Relaxed surfaces of LiBi (P4/mmm)

Miller indices refer to the conventional cell with roughly a = 3.3 Å, c = 4.2 Å. A slab's termination, or an adsorbate's site, needn't be the most stable one. Unless it was free, the lattice is the bulk crystal's, which may come from another functional.

A (101) slab (6 Bi and 6 Li atoms), relaxed in r2SCAN+rVV10:
12
Lattice="3.317 0 0 0 5.4096 0 0 0 27.5614" pbc="T T F"
Bi 1.659 2.609 7.193
Li 0 5.32 7.329
Bi 1.659 0.748 9.844
Li 0 3.403 9.772
Li 0 1.375 12.49
Bi 1.659 4.058 12.464
Bi 1.659 2.001 15.098
Li 0 4.684 15.071
Bi 1.659 5.311 17.717
Li 0 2.656 17.789
Li 0 0.739 20.233
Bi 1.659 3.45 20.369

A (100) slab (10 Bi and 10 Li atoms), relaxed in r2SCAN+rVV10:
20
Lattice="3.317 0 0 0 8.5465 0 0 0 31.0452" pbc="T T F"
Bi 1.659 6.41 7.616
Li 0 4.301 9.026
Li 0 8.519 9.026
Bi 1.659 2.137 10.444
Bi 1.659 6.41 10.693
Li 0 0.042 12.211
Li 0 4.231 12.211
Bi 1.659 2.137 13.808
Bi 1.659 6.41 14.034
Li 0 0 15.523
Li 0 4.273 15.523
Bi 1.659 2.137 17.011
Bi 1.659 6.41 17.237
Li 0 4.315 18.834
Li 0 8.504 18.834
Bi 1.659 2.137 20.352
Bi 1.659 6.41 20.602
Li 0 0.027 22.02
Li 0 4.246 22.02
Bi 1.659 2.137 23.429

A (110) slab (7 Bi and 7 Li atoms), relaxed in r2SCAN+rVV10:
14
Lattice="4.2733 0 0 0 4.691 0 0 0 28.533" pbc="T T F"
Li 0 0 7.327
Bi 2.137 2.346 7.295
Bi 2.137 0 9.463
Li 0 2.346 9.571
Li 0 0 11.921
Bi 2.137 2.346 11.957
Bi 2.137 0 14.267
Li 0 2.346 14.267
Li 0 0 16.612
Bi 2.137 2.346 16.576
Li 0 2.346 18.962
Bi 2.137 0 19.07
Li 0 0 21.206
Bi 2.137 2.346 21.238

A (201) slab (20 Bi and 20 Li atoms), relaxed in r2SCAN+rVV10:
40
Lattice="6.6341 0 0 0 9.1677 0 0 0 29.9215" pbc="T T F"
Li 0 8.587 7.757
Bi 1.555 6.073 8.02
Bi 5.079 6.073 8.02
Li 0 3.682 8.928
Li 3.317 3.709 8.893
Bi 1.635 1.215 9.492
Bi 4.999 1.215 9.492
Li 3.317 7.893 9.785
Li 0 7.785 10.42
Bi 1.659 5.296 11.07
Bi 4.975 5.296 11.07
Li 0 2.695 11.843
Li 3.317 2.691 11.874
Bi 1.634 0.146 12.552
Bi 5 0.146 12.552
Li 3.317 6.741 13.389
Li 0 6.703 13.451
Bi 1.677 4.137 14.249
Bi 4.957 4.137 14.249
Li 0 1.59 14.94
Li 3.317 1.576 14.982
Bi 1.64 8.197 15.673
Bi 4.994 8.197 15.673
Li 0 5.593 16.533
Li 3.317 5.631 16.471
Bi 1.683 3.021 17.37
Bi 4.951 3.021 17.37
Li 0 0.476 18.047
Li 3.317 0.472 18.078
Bi 1.658 7.038 18.852
Bi 4.976 7.038 18.852
Li 3.317 4.549 19.501
Li 0 4.442 20.136
Bi 1.682 1.952 20.43
Bi 4.952 1.952 20.43
Li 0 8.625 21.028
Li 3.317 8.652 20.994
Bi 1.762 6.262 21.902
Bi 4.872 6.262 21.902
Li 3.317 3.748 22.165

A (211) slab (11 Bi and 11 Li atoms), relaxed in r2SCAN+rVV10:
22
Lattice="5.4096 0 0 -1.3417 6.2021 0 0 0 28.4739" pbc="T T F"
Bi 4.47 3.378 7.389
Li 5.286 0.26 7.553
Li 1.819 4.021 8.523
Bi 2.63 1.061 8.645
Li -0.063 1.88 10.029
Bi -0.727 4.891 10.033
Bi 2.638 2.664 11.426
Li 2.016 5.783 11.384
Li -0.043 3.588 12.84
Bi 0.645 0.496 12.917
Li 3.376 1.334 14.237
Bi 2.705 4.435 14.237
Bi 0.697 2.172 15.557
Li 0.043 5.282 15.634
Bi 4.113 0.005 17.048
Li 3.393 3.087 17.09
Li 1.405 0.788 18.444
Bi 0.727 3.979 18.441
Bi 4.122 1.607 19.829
Li 3.591 4.849 19.951
Li 1.465 2.408 20.921
Bi 0.94 5.492 21.085
